Relaxed structures from a DFT study of interstitial Ir in HfO2 (P21/c)

They can include metastable forms and reference structures, such as a clean host or a free molecule. Learned potentials proposed many of the starting structures, and made any amorphous part.

A periodic cell (Hf48IrO96, charge +2, net moment 1 μB), relaxed in HSE06:
145
Lattice="-4.2463 10.3485 -5.2284 4.2463 10.3485 5.2284 11.134 -5.1742 -5.2284" pbc="T T T"
Hf 7.729 7.62 -8.917
O 6.168 6.447 -7.892
O 6.684 3.918 -7.699
O 6.691 9.094 -7.735
O 8.54 1.72 -7.066
O 3.373 6.912 -7.027
O 8.487 6.909 -6.974
Hf 5.071 2.779 -6.753
Hf 0.015 7.942 -6.808
Hf 5.087 7.996 -6.753
Hf 7.343 0.213 -6.322
Hf 2.214 5.38 -6.322
Hf 7.334 10.572 -6.305
Hf 7.083 5.392 -6.132
O -1.14 9.471 -6.054
O 3.973 9.523 -6.052
O 9.064 -0.868 -6.032
O 3.945 4.317 -6.02
O 8.954 4.271 -6.029
O 9.052 9.464 -6.024
O 5.778 1.344 -5.352
O 10.871 6.503 -5.364
O 0.7 11.664 -5.391
O 10.946 -3.844 -5.3
O 10.904 1.325 -5.348
O 0.635 6.494 -5.348
O 5.651 6.558 -5.256
O 5.769 11.696 -5.341
O 10.892 11.676 -5.336
O 1.238 8.964 -5.2
O 6.188 3.858 -5.065
O 6.254 9.028 -5.108
O 8.084 0.887 -4.44
O 2.916 5.999 -4.404
O 8.029 6.05 -4.402
O 2.944 11.205 -4.436
O 8.083 11.227 -4.429
O -2.065 11.251 -4.426
Hf -0.194 10.13 -4.324
Hf 9.785 -0.198 -4.145
Hf 4.609 4.953 -4.068
Hf 9.799 4.99 -4.127
Hf 4.675 10.142 -4.134
Hf 9.784 10.121 -4.137
Hf 9.799 15.314 -4.126
Hf 6.905 2.378 -3.699
Hf 12.03 2.375 -3.702
Hf 1.802 7.526 -3.703
Hf 12.035 7.551 -3.7
Hf 1.818 12.743 -3.703
Hf 6.893 12.725 -3.707
Hf 11.982 12.669 -3.721
Hf 6.874 7.58 -3.648
O -1.598 8.613 -3.482
O 8.619 -1.701 -3.416
O 3.464 3.441 -3.389
O 8.623 3.484 -3.438
O 3.516 8.61 -3.429
O 8.61 8.634 -3.405
O -1.652 13.802 -3.39
O 3.51 13.807 -3.415
O 8.626 13.804 -3.413
O 0.205 11.604 -2.757
O 5.344 1.262 -2.747
O 10.457 1.263 -2.733
O 0.198 6.428 -2.721
O 5.314 6.42 -2.683
O 10.453 6.435 -2.736
O 5.324 11.603 -2.725
O 10.45 11.597 -2.729
O 5.336 16.777 -2.744
O 0.721 9.075 -2.564
Ir -2.123 10.348 -2.614
O 5.821 -1.247 -2.545
O 0.678 3.911 -2.495
O 5.791 3.912 -2.48
O 10.942 3.934 -2.519
O 5.799 9.093 -2.484
O 10.935 9.093 -2.511
O 0.686 14.274 -2.498
O 5.811 14.267 -2.503
O 2.513 1.69 -1.79
O 7.671 1.732 -1.838
O 12.765 1.717 -1.816
O 2.517 6.874 -1.812
O 7.635 6.899 -1.788
O 12.776 6.887 -1.817
O 2.509 12.066 -1.815
O 7.625 12.064 -1.812
O 2.526 17.236 -1.823
Hf -0.894 2.799 -1.525
Hf 4.23 2.796 -1.529
Hf 9.383 2.82 -1.538
Hf -0.84 7.902 -1.539
Hf 4.23 7.967 -1.512
Hf 9.362 7.981 -1.523
Hf 4.243 13.146 -1.52
Hf -0.847 13.201 -1.507
Hf 6.526 0.221 -1.16
Hf 1.336 0.183 -1.1
Hf 1.35 5.371 -1.083
Hf 6.46 5.386 -1.072
Hf 11.602 5.39 -1.084
Hf 1.336 10.557 -1.101
Hf 6.451 10.558 -1.073
Hf 1.351 15.749 -1.09
O 3.051 4.286 -0.788
O 8.185 4.299 -0.805
O 13.327 4.309 -0.788
O 3.035 9.465 -0.802
O 8.181 9.489 -0.809
O 3.052 14.643 -0.799
O 4.881 6.498 -0.092
O 10.029 6.507 -0.118
O 4.873 11.671 -0.103
O 0.232 3.849 0.12
O 5.357 3.829 0.124
O 10.509 3.851 0.103
O 0.189 9.018 0.072
O 5.352 9.015 0.119
O 10.501 9.024 0.093
O 0.243 14.194 0.108
O 5.367 14.175 0.114
O 0.264 19.368 0.137
O 2.071 6.042 0.804
O 7.201 6.033 0.809
O 12.347 6.057 0.802
O 2.054 11.213 0.789
O 7.197 11.223 0.806
O 2.083 16.406 0.796
Hf 3.793 4.961 1.095
Hf 8.931 4.964 1.074
Hf 3.78 10.132 1.085
Hf 8.921 10.136 1.072
Hf 3.801 15.299 1.078
Hf 6.019 7.541 1.523
Hf 11.152 7.555 1.512
Hf 5.999 12.702 1.538
O 2.605 8.635 1.818
O 7.747 8.623 1.789
O 2.617 13.805 1.817
O 4.446 6.429 2.511
O 4.439 11.588 2.52
O 4.929 9.087 2.737
Hf 3.347 7.971 3.701

A periodic cell (Hf48IrO96, charge +1), relaxed in HSE06:
145
Lattice="-4.2463 10.3485 -5.2284 4.2463 10.3485 5.2284 11.134 -5.1742 -5.2284" pbc="T T T"
Hf 7.788 7.55 -8.934
O 6.207 6.432 -7.974
O 6.693 3.932 -7.751
O 6.692 9.084 -7.74
O 8.516 1.721 -7.047
O 3.395 6.889 -7.031
O 8.529 6.885 -7.044
Hf 5.132 2.818 -6.77
Hf 5.115 7.981 -6.759
Hf -0.016 7.967 -6.742
Hf 7.346 0.215 -6.315
Hf 2.213 5.388 -6.301
Hf 7.353 5.389 -6.318
Hf 2.195 10.548 -6.303
Hf 7.341 10.566 -6.328
O 9.071 -0.879 -6.043
O 3.928 4.292 -6.028
O 9.069 4.304 -6.017
O -1.198 9.47 -6.029
O 3.927 9.475 -6.032
O 9.065 9.483 -6.038
O 10.885 -3.849 -5.373
O 5.769 1.337 -5.353
O 5.78 6.51 -5.355
O 5.773 11.682 -5.352
O 10.903 11.681 -5.352
O 10.891 1.338 -5.331
O 0.635 6.5 -5.321
O 10.937 6.497 -5.298
O 0.64 11.675 -5.322
O 6.248 3.848 -5.134
O 1.108 9.013 -5.102
O 6.252 9.023 -5.135
O 8.08 0.865 -4.438
O 2.96 6.048 -4.424
O 8.086 6.053 -4.427
O -2.182 11.219 -4.439
O 2.96 11.231 -4.429
O 8.082 11.233 -4.443
Hf 4.692 4.975 -4.153
Hf 4.674 10.135 -4.155
Hf 9.793 -0.227 -4.147
Hf 9.778 4.944 -4.11
Hf -0.465 10.134 -4.139
Hf 9.789 10.147 -4.148
Hf 9.792 15.335 -4.143
Hf 6.874 2.362 -3.72
Hf 11.99 2.36 -3.693
Hf 1.772 7.542 -3.697
Hf 6.903 7.556 -3.714
Hf 11.978 7.585 -3.679
Hf 1.755 12.705 -3.686
Hf 6.903 12.723 -3.703
Hf 12.025 12.728 -3.709
O 8.613 -1.718 -3.415
O 8.565 3.448 -3.429
O 3.532 3.49 -3.394
O -1.641 8.638 -3.412
O 3.492 8.634 -3.425
O 8.614 8.649 -3.418
O -1.629 13.802 -3.409
O 3.464 13.797 -3.386
O 8.621 13.829 -3.434
O 5.343 11.61 -2.751
O 5.307 1.249 -2.727
O 10.448 1.231 -2.728
O 0.196 6.439 -2.716
O 5.331 6.437 -2.741
O 10.385 6.439 -2.676
O 0.194 11.591 -2.705
O 10.459 11.61 -2.74
O 5.317 16.77 -2.689
O 5.803 -1.263 -2.487
O 0.685 3.943 -2.5
O 5.826 3.926 -2.501
O 0.68 9.091 -2.482
O 5.817 9.102 -2.539
O 10.933 9.091 -2.509
O 0.675 14.262 -2.488
O 5.791 14.261 -2.477
O 10.776 3.869 -2.446
O 2.569 1.727 -1.799
O 7.602 1.685 -1.834
O 12.778 1.737 -1.823
O 2.521 6.893 -1.813
O 7.619 6.909 -1.802
O 2.513 12.042 -1.794
O 7.67 12.074 -1.842
O 2.52 17.222 -1.81
O 12.706 6.933 -1.735
Hf 4.251 7.961 -1.559
Hf -0.857 2.814 -1.535
Hf 4.26 2.813 -1.508
Hf 9.281 2.764 -1.517
Hf -0.901 7.973 -1.523
Hf 9.34 7.989 -1.525
Hf -0.892 13.144 -1.519
Hf 4.231 13.148 -1.525
Hf 6.518 10.568 -1.153
Hf 1.356 0.231 -1.118
Hf 1.34 5.401 -1.081
Hf 6.456 5.389 -1.09
Hf 1.341 10.536 -1.085
Hf 1.345 15.724 -1.08
Hf 11.336 5.354 -0.957
O 3.053 4.309 -0.79
O 8.166 4.303 -0.78
O 13.191 4.257 -0.793
O 3.107 9.487 -0.812
O 8.212 9.509 -0.821
O 3.052 14.638 -0.785
O 4.955 11.674 -0.171
O 4.877 6.503 -0.114
O 9.904 6.543 -0.045
O 5.476 8.98 0.046
O 0.243 3.836 0.103
O 5.365 3.837 0.125
O 0.249 9.024 0.145
O 10.503 9.02 0.115
O 0.231 14.19 0.124
O 5.361 14.189 0.124
O 0.197 19.374 0.07
O 10.425 3.848 0.172
O 7.169 6.014 0.821
O 12.273 6.036 0.812
O 2.063 6.054 0.815
O 7.214 11.22 0.78
O 2.189 11.266 0.793
O 2.069 16.389 0.81
Hf 4.044 10.169 0.957
Hf 3.788 4.96 1.087
Hf 8.925 10.134 1.09
Hf 3.793 15.305 1.101
Hf 8.862 4.955 1.153
Hf 6.04 7.534 1.525
Hf 6.099 12.759 1.517
Hf 11.129 7.562 1.559
O 2.674 8.59 1.736
O 7.761 8.614 1.802
O 2.602 13.786 1.824
O 4.604 11.653 2.446
O 4.447 6.432 2.51
Ir 2.123 10.349 2.614
O 4.995 9.084 2.676
Hf 3.402 7.938 3.679

A periodic cell (Hf48IrO96, charge -1), relaxed in HSE06:
145
Lattice="-4.2463 10.3485 -5.2284 4.2463 10.3485 5.2284 11.134 -5.1742 -5.2284" pbc="T T T"
Hf 7.778 7.566 -8.919
O 6.175 6.424 -7.969
O 6.653 3.9 -7.74
O 6.655 9.144 -7.748
O 8.55 1.698 -7.098
O 3.389 6.901 -7.042
O 8.298 7.171 -6.905
Hf 5.097 2.792 -6.762
Hf -0.007 7.972 -6.771
Hf 5.116 7.991 -6.768
Hf 7.363 0.242 -6.327
Hf 2.213 5.382 -6.326
Hf 7.219 5.377 -6.285
Hf 2.214 10.558 -6.324
Hf 7.321 10.588 -6.311
O -1.192 9.492 -6.088
O 9.071 -0.864 -6.034
O 3.927 4.298 -6.043
O 3.943 9.487 -6.043
O 9.074 9.585 -6.017
O 8.823 4.051 -5.892
O 10.926 1.34 -5.353
O 0.636 6.488 -5.359
O 10.883 -3.84 -5.339
O 5.777 1.338 -5.345
O 5.711 6.53 -5.318
O 0.654 11.667 -5.341
O 5.757 11.691 -5.338
O 10.899 11.715 -5.333
O 11.003 6.659 -5.203
O 1.147 8.988 -5.179
O 6.191 3.85 -5.092
O 6.257 9.028 -5.122
O -2.159 11.267 -4.482
O 8.096 0.907 -4.443
O 2.951 6.007 -4.448
O 8.07 6.041 -4.427
O 2.954 11.207 -4.427
O 8.059 11.234 -4.408
Hf 9.807 -0.191 -4.154
Hf -0.466 10.068 -4.185
Hf 4.65 4.957 -4.121
Hf 9.805 4.963 -4.141
Hf 4.675 10.125 -4.144
Hf 9.793 10.166 -4.117
Hf 9.798 15.3 -4.144
Hf 6.904 2.385 -3.692
Hf 12.03 2.365 -3.7
Hf 1.793 7.538 -3.732
Hf 6.904 7.549 -3.704
Hf 12.053 7.575 -3.659
O -1.488 8.372 -3.652
Hf 1.768 12.702 -3.688
Hf 6.88 12.726 -3.694
Hf 12.052 12.703 -3.728
O 3.557 8.58 -3.455
O 8.614 -1.699 -3.43
O 3.488 3.453 -3.406
O 8.594 3.506 -3.358
O 8.631 8.632 -3.425
O -1.635 13.819 -3.382
O 3.478 13.787 -3.422
O 8.593 13.811 -3.419
O 5.335 1.256 -2.735
O 10.443 1.284 -2.731
O 0.246 6.396 -2.736
O 5.348 6.415 -2.72
O 10.446 6.426 -2.689
O 0.128 11.625 -2.728
O 5.315 11.593 -2.725
O 10.448 11.607 -2.72
O 5.328 16.777 -2.731
O 0.914 9.011 -2.572
O 5.81 -1.25 -2.527
O 0.699 3.904 -2.489
O 5.798 3.909 -2.477
O 10.929 3.926 -2.491
O 5.823 9.09 -2.501
O 10.941 9.101 -2.489
O 0.681 14.268 -2.483
O 5.779 14.258 -2.498
O 2.524 1.707 -1.833
O 7.646 1.712 -1.817
O 12.757 1.733 -1.8
O 2.569 6.831 -1.84
O 7.644 6.892 -1.807
O 12.775 6.894 -1.787
Ir -1.417 10.605 -1.789
O 2.485 12.036 -1.821
O 7.627 12.062 -1.812
O 2.513 17.245 -1.805
Hf -0.829 8.006 -1.632
Hf -0.877 2.802 -1.515
Hf 4.233 2.788 -1.516
Hf 9.356 2.819 -1.522
Hf 4.235 7.967 -1.535
Hf 9.369 7.974 -1.526
Hf 4.207 13.125 -1.526
Hf -0.909 13.249 -1.451
Hf 1.327 0.225 -1.098
Hf 1.348 5.391 -1.09
Hf 6.458 5.389 -1.08
Hf 11.58 5.393 -1.079
Hf 1.278 10.517 -1.055
Hf 6.456 10.554 -1.086
Hf 1.337 15.738 -1.081
O 3.053 4.273 -0.776
O 8.169 4.302 -0.778
O 13.304 4.303 -0.802
O 3.046 9.441 -0.793
O 8.187 9.484 -0.813
O 3.054 14.639 -0.817
O 4.891 6.501 -0.109
O 10.005 6.509 -0.099
O 4.885 11.667 -0.115
O 0.245 3.842 0.124
O 5.369 3.834 0.133
O 10.485 3.851 0.12
O 5.38 9.01 0.107
O 10.499 9.02 0.105
O 5.363 14.176 0.11
O 0.231 14.266 0.137
O 0.252 19.385 0.113
O 0.253 9.008 0.164
O 2.092 6.048 0.803
O 7.194 6.041 0.816
O 12.32 6.042 0.807
O 2.099 11.21 0.825
O 7.206 11.22 0.795
O 2.041 16.304 0.805
Hf 3.799 4.952 1.096
Hf 8.909 4.958 1.097
Hf 3.785 10.125 1.079
Hf 8.928 10.133 1.075
Hf 3.806 15.305 1.081
Hf 6.015 7.55 1.53
Hf 11.149 7.553 1.522
Hf 6.018 12.714 1.527
O 2.617 8.623 1.818
O 7.748 8.622 1.79
O 2.654 13.793 1.814
O 4.445 6.429 2.506
O 4.453 11.598 2.505
O 4.926 9.087 2.722
Hf 3.353 7.984 3.701

A periodic cell (Hf48IrO96, charge +2, net moment 1 μB), relaxed in DD-r2SCAN (22% exact exchange):
145
Lattice="-4.2408 10.328 -5.2028 4.2408 10.328 5.2028 11.0645 -5.164 -5.2028" pbc="T T T"
Hf 7.665 7.607 -8.877
O 6.111 6.432 -7.849
O 6.635 3.912 -7.662
O 6.642 9.078 -7.7
O 8.467 1.731 -7.017
O 3.32 6.921 -6.972
O 8.42 6.899 -6.933
Hf -0.004 7.923 -6.775
Hf 5.028 2.772 -6.718
Hf 5.043 7.978 -6.718
Hf 7.287 0.209 -6.291
Hf 2.183 5.366 -6.292
Hf 7.277 10.547 -6.275
Hf 7.027 5.379 -6.099
O 9.015 -0.847 -6.018
O 3.925 4.335 -6.011
O 8.895 4.265 -5.995
O -1.141 9.469 -6.042
O 3.953 9.528 -6.043
O 9.001 9.46 -6.009
O 0.68 11.646 -5.364
O 10.869 -3.835 -5.27
O 5.729 1.342 -5.321
O 10.827 1.324 -5.316
O 0.609 6.485 -5.317
O 10.794 6.49 -5.335
O 5.718 11.673 -5.308
O 10.816 11.656 -5.304
O 5.603 6.547 -5.225
O 1.22 8.945 -5.179
O 6.214 9.007 -5.087
O 6.144 3.846 -5.041
O 8.017 0.865 -4.398
O 2.87 5.965 -4.362
O 7.964 6.023 -4.363
O -2.071 11.227 -4.41
O 2.899 11.157 -4.394
O 8.016 11.185 -4.388
Hf -0.204 10.113 -4.306
Hf 9.727 -0.195 -4.122
Hf 9.739 4.981 -4.104
Hf 4.641 10.126 -4.113
Hf 9.725 10.104 -4.116
Hf 9.739 15.286 -4.105
Hf 4.574 4.946 -4.045
Hf 6.858 2.377 -3.679
Hf 11.958 2.373 -3.684
Hf 1.781 7.514 -3.687
Hf 11.962 7.539 -3.683
Hf 11.911 12.648 -3.701
Hf 1.795 12.72 -3.687
Hf 6.846 12.703 -3.689
Hf 6.827 7.569 -3.63
O -1.597 8.593 -3.472
O 8.582 -1.719 -3.417
O 3.453 3.413 -3.394
O 8.582 3.458 -3.431
O 3.503 8.571 -3.433
O 8.571 8.597 -3.405
O -1.644 13.761 -3.388
O 3.498 13.756 -3.419
O 8.588 13.756 -3.413
O 5.304 1.257 -2.73
O 10.391 1.259 -2.714
O 0.182 6.414 -2.705
O 5.273 6.406 -2.665
O 10.387 6.421 -2.716
O 0.189 11.58 -2.742
O 5.283 11.578 -2.706
O 10.384 11.573 -2.71
O 5.297 16.741 -2.725
O 0.712 9.06 -2.555
Ir -2.121 10.328 -2.601
O 5.791 -1.242 -2.537
O 0.673 3.906 -2.488
O 5.76 3.907 -2.472
O 10.888 3.928 -2.511
O 5.767 9.079 -2.476
O 10.88 9.077 -2.503
O 0.68 14.247 -2.492
O 5.781 14.242 -2.496
O 2.482 1.706 -1.771
O 12.684 1.732 -1.789
O 7.611 1.751 -1.808
O 2.482 6.883 -1.785
O 7.576 6.907 -1.759
O 12.694 6.893 -1.79
O 2.476 12.064 -1.788
O 7.565 12.064 -1.783
O 2.493 17.223 -1.797
Hf -0.894 2.791 -1.517
Hf 4.206 2.787 -1.522
Hf 9.333 2.812 -1.527
Hf -0.842 7.885 -1.527
Hf 4.205 7.949 -1.504
Hf 9.313 7.962 -1.514
Hf 4.218 13.117 -1.513
Hf -0.847 13.172 -1.501
Hf 6.49 0.218 -1.157
Hf 1.325 0.183 -1.098
Hf 1.337 5.359 -1.08
Hf 6.423 5.372 -1.066
Hf 11.539 5.377 -1.079
Hf 1.325 10.534 -1.097
Hf 6.414 10.535 -1.069
Hf 1.339 15.716 -1.086
O 3.047 4.299 -0.804
O 8.156 4.313 -0.818
O 13.273 4.321 -0.802
O 3.032 9.468 -0.817
O 8.153 9.492 -0.825
O 3.048 14.635 -0.814
O 4.85 6.489 -0.087
O 9.973 6.496 -0.113
O 4.841 11.652 -0.098
O 0.237 3.84 0.114
O 5.335 3.822 0.119
O 10.463 3.84 0.099
O 0.195 8.999 0.068
O 5.332 8.996 0.114
O 10.455 9.003 0.088
O 5.346 14.147 0.107
O 0.248 14.164 0.103
O 0.27 19.33 0.134
O 2.049 6.011 0.816
O 7.151 6 0.826
O 12.273 6.024 0.818
O 2.032 11.171 0.803
O 7.148 11.179 0.819
O 2.063 16.359 0.807
Hf 3.777 4.955 1.089
Hf 8.891 4.958 1.07
Hf 3.766 10.115 1.08
Hf 8.881 10.12 1.067
Hf 3.787 15.273 1.073
Hf 5.992 7.53 1.515
Hf 11.1 7.543 1.505
Hf 5.972 12.68 1.528
O 2.611 8.599 1.791
O 7.729 8.585 1.76
O 2.621 13.76 1.79
O 4.425 6.415 2.504
O 4.417 11.564 2.512
O 4.918 9.071 2.717
Hf 3.343 7.953 3.684

A periodic cell (Hf48IrO96, charge +1), relaxed in DD-r2SCAN (22% exact exchange):
145
Lattice="-4.2408 10.328 -5.2028 4.2408 10.328 5.2028 11.0645 -5.164 -5.2028" pbc="T T T"
Hf 7.722 7.538 -8.891
O 6.147 6.418 -7.928
O 6.644 3.926 -7.717
O 6.643 9.069 -7.707
O 8.441 1.737 -6.994
O 3.344 6.896 -6.978
O 8.452 6.891 -6.992
Hf 5.089 2.809 -6.734
Hf -0.035 7.948 -6.708
Hf 5.072 7.962 -6.725
Hf 7.29 0.211 -6.284
Hf 2.183 5.374 -6.27
Hf 7.296 5.376 -6.287
Hf 2.164 10.524 -6.273
Hf 7.285 10.541 -6.297
O 9.02 -0.861 -6.028
O 3.905 4.305 -6.014
O 9.022 4.317 -6.006
O -1.195 9.472 -6.018
O 3.905 9.478 -6.021
O 9.017 9.483 -6.024
O 10.808 -3.842 -5.344
O 5.718 1.335 -5.32
O 10.815 1.338 -5.299
O 0.61 6.49 -5.29
O 5.73 6.499 -5.323
O 10.86 6.486 -5.267
O 0.614 11.654 -5.291
O 5.723 11.659 -5.32
O 10.827 11.66 -5.319
O 6.209 3.838 -5.113
O 1.093 8.993 -5.081
O 6.213 9.003 -5.114
O 8.013 0.843 -4.397
O 2.918 6.015 -4.383
O 8.018 6.02 -4.387
O -2.199 11.176 -4.399
O 2.917 11.188 -4.39
O 8.016 11.191 -4.401
Hf 9.734 -0.224 -4.126
Hf 9.718 4.937 -4.089
Hf 4.659 4.968 -4.131
Hf -0.473 10.117 -4.117
Hf 4.64 10.118 -4.134
Hf 9.731 10.13 -4.126
Hf 9.732 15.305 -4.12
Hf 6.828 2.361 -3.701
Hf 11.917 2.359 -3.672
Hf 1.751 7.53 -3.679
Hf 6.858 7.545 -3.696
Hf 11.91 7.573 -3.664
Hf 1.734 12.683 -3.67
Hf 6.857 12.701 -3.683
Hf 11.954 12.706 -3.691
O 8.575 -1.735 -3.415
O 8.528 3.419 -3.431
O 3.522 3.459 -3.397
O -1.629 8.601 -3.413
O 3.479 8.597 -3.427
O 8.577 8.61 -3.419
O 3.452 13.749 -3.39
O -1.618 13.756 -3.41
O 8.58 13.783 -3.426
O 5.266 1.244 -2.708
O 10.381 1.227 -2.708
O 0.18 6.424 -2.697
O 5.292 6.422 -2.722
O 10.325 6.423 -2.658
O 0.179 11.567 -2.687
O 5.303 11.585 -2.733
O 10.393 11.585 -2.72
O 5.277 16.734 -2.671
O 5.772 -1.258 -2.479
O 0.683 3.937 -2.494
O 5.797 3.921 -2.494
O 0.675 9.074 -2.476
O 5.787 9.086 -2.53
O 10.878 9.075 -2.5
O 0.67 14.236 -2.481
O 5.761 14.235 -2.469
O 10.721 3.861 -2.436
O 2.535 1.745 -1.771
O 7.541 1.705 -1.804
O 12.699 1.747 -1.8
O 2.489 6.899 -1.787
O 7.562 6.917 -1.773
O 2.484 12.037 -1.775
O 7.611 12.072 -1.812
O 2.486 17.21 -1.783
O 12.637 6.925 -1.719
Hf 4.227 7.942 -1.55
Hf -0.854 2.806 -1.529
Hf 4.236 2.804 -1.5
Hf 9.233 2.755 -1.506
Hf -0.899 7.955 -1.514
Hf 9.291 7.97 -1.515
Hf -0.891 13.115 -1.51
Hf 4.207 13.119 -1.518
Hf 1.345 0.228 -1.113
Hf 1.33 5.388 -1.076
Hf 6.419 5.375 -1.084
Hf 1.331 10.515 -1.082
Hf 6.482 10.544 -1.148
Hf 1.332 15.691 -1.076
Hf 11.276 5.339 -0.951
O 3.05 4.322 -0.804
O 8.139 4.318 -0.795
O 13.127 4.251 -0.783
O 3.101 9.484 -0.824
O 8.186 9.512 -0.836
O 3.047 14.629 -0.8
O 4.929 11.657 -0.168
O 4.847 6.494 -0.108
O 9.852 6.531 -0.041
O 5.453 8.962 0.042
O 0.248 3.827 0.097
O 5.346 3.829 0.119
O 0.256 9.007 0.143
O 10.457 8.998 0.11
O 0.237 14.161 0.118
O 5.34 14.161 0.119
O 0.204 19.334 0.066
O 10.376 3.835 0.169
O 2.044 6.027 0.827
O 7.119 5.981 0.837
O 12.203 6.008 0.826
O 2.177 11.243 0.785
O 7.165 11.174 0.796
O 2.047 16.338 0.822
Hf 4.028 10.153 0.951
Hf 8.822 4.948 1.15
Hf 3.774 4.954 1.083
Hf 8.885 10.117 1.086
Hf 3.778 15.28 1.095
Hf 6.014 7.523 1.517
Hf 6.071 12.738 1.508
Hf 11.078 7.55 1.551
O 2.666 8.571 1.722
O 7.743 8.576 1.775
O 2.605 13.745 1.801
O 4.584 11.631 2.437
O 4.426 6.418 2.501
Ir 2.121 10.33 2.603
O 4.979 9.069 2.66
Hf 3.394 7.92 3.666

A periodic cell (Hf48IrO96, charge -1), relaxed in DD-r2SCAN (22% exact exchange):
145
Lattice="-4.2408 10.328 -5.2028 4.2408 10.328 5.2028 11.0645 -5.164 -5.2028" pbc="T T T"
Hf 7.712 7.556 -8.875
O 6.118 6.41 -7.923
O 6.604 3.893 -7.705
O 6.606 9.129 -7.715
O 8.482 1.706 -7.058
O 3.339 6.91 -6.989
O 8.233 7.166 -6.859
Hf 5.054 2.784 -6.727
Hf -0.026 7.955 -6.736
Hf 5.073 7.974 -6.733
Hf 7.307 0.24 -6.298
Hf 2.183 5.369 -6.296
Hf 7.163 5.361 -6.253
Hf 2.183 10.534 -6.293
Hf 7.265 10.564 -6.281
O -1.189 9.496 -6.077
O 9.022 -0.844 -6.021
O 3.906 4.314 -6.034
O 3.92 9.489 -6.03
O 9.028 9.586 -6.007
O 8.758 4.035 -5.853
O 10.808 -3.828 -5.307
O 5.728 1.337 -5.315
O 10.85 1.341 -5.323
O 0.612 6.478 -5.329
O 5.663 6.52 -5.287
O 0.63 11.646 -5.311
O 5.708 11.669 -5.305
O 10.825 11.695 -5.301
O 10.925 6.645 -5.179
O 1.132 8.97 -5.158
O 6.147 3.839 -5.068
O 6.218 9.009 -5.102
O 8.033 0.893 -4.408
O 2.908 5.974 -4.408
O 8.008 6.016 -4.392
O -2.17 11.234 -4.449
O 2.913 11.165 -4.387
O 7.992 11.19 -4.368
Hf -0.473 10.051 -4.166
Hf 9.749 -0.185 -4.134
Hf 4.616 4.952 -4.099
Hf 9.745 4.952 -4.118
Hf 4.642 10.109 -4.123
Hf 9.735 10.15 -4.097
Hf 9.74 15.274 -4.123
Hf 6.858 2.386 -3.673
Hf 11.958 2.366 -3.682
Hf 1.774 7.526 -3.716
Hf 6.86 7.538 -3.687
O -1.476 8.341 -3.657
Hf 1.747 12.681 -3.671
Hf 6.835 12.704 -3.677
Hf 11.985 12.683 -3.712
Hf 11.98 7.564 -3.645
O 3.543 8.544 -3.456
O 8.575 -1.712 -3.43
O 3.475 3.427 -3.408
O 8.593 8.597 -3.426
O 3.466 13.742 -3.421
O -1.627 13.776 -3.38
O 8.557 13.763 -3.421
O 8.55 3.487 -3.344
O 5.295 1.253 -2.717
O 10.378 1.281 -2.712
O 0.233 6.383 -2.719
O 5.308 6.402 -2.702
O 10.382 6.411 -2.673
O 0.117 11.606 -2.712
O 5.275 11.57 -2.706
O 10.384 11.583 -2.702
O 5.289 16.744 -2.712
O 0.908 9.002 -2.565
O 5.78 -1.244 -2.519
O 0.693 3.9 -2.483
O 5.767 3.905 -2.468
O 10.875 3.92 -2.483
O 5.793 9.076 -2.494
O 10.886 9.086 -2.483
O 0.675 14.243 -2.475
O 5.751 14.233 -2.491
O 2.491 1.726 -1.809
O 7.589 1.727 -1.789
O 12.675 1.751 -1.772
O 2.539 6.838 -1.814
O 7.589 6.898 -1.781
O 12.692 6.902 -1.762
Ir -1.421 10.573 -1.779
O 2.457 12.032 -1.794
O 7.569 12.061 -1.784
O 2.48 17.234 -1.778
Hf -0.831 7.989 -1.623
Hf -0.877 2.795 -1.508
Hf 4.209 2.781 -1.508
Hf 9.306 2.811 -1.509
Hf 4.212 7.95 -1.527
Hf 9.32 7.956 -1.518
Hf 4.185 13.098 -1.518
Hf -0.909 13.221 -1.445
Hf 1.316 0.224 -1.093
Hf 1.336 5.379 -1.086
Hf 6.422 5.376 -1.074
Hf 11.519 5.381 -1.074
Hf 1.272 10.496 -1.052
Hf 6.42 10.531 -1.081
Hf 1.326 15.705 -1.077
O 3.048 4.285 -0.789
O 8.139 4.314 -0.786
O 13.251 4.317 -0.816
O 3.043 9.444 -0.806
O 8.159 9.487 -0.827
O 3.051 14.633 -0.832
O 4.86 6.491 -0.103
O 9.95 6.499 -0.094
O 4.854 11.647 -0.109
O 0.25 3.835 0.117
O 5.348 3.826 0.128
O 10.441 3.842 0.115
O 5.36 8.991 0.102
O 10.456 9.002 0.099
O 5.343 14.148 0.103
O 0.235 14.234 0.131
O 0.258 19.347 0.108
O 0.258 8.989 0.158
O 2.069 6.018 0.817
O 7.146 6.01 0.831
O 12.249 6.012 0.821
O 2.076 11.169 0.839
O 7.159 11.178 0.809
O 2.02 16.254 0.816
Hf 3.784 4.948 1.091
Hf 8.87 4.953 1.094
Hf 3.772 10.109 1.075
Hf 8.889 10.117 1.07
Hf 3.791 15.28 1.076
Hf 5.989 7.54 1.523
Hf 11.098 7.543 1.514
Hf 5.991 12.693 1.517
O 2.624 8.587 1.792
O 7.73 8.586 1.764
O 2.66 13.746 1.786
O 4.424 6.415 2.499
O 4.431 11.575 2.498
O 4.916 9.073 2.703
Hf 3.349 7.966 3.683
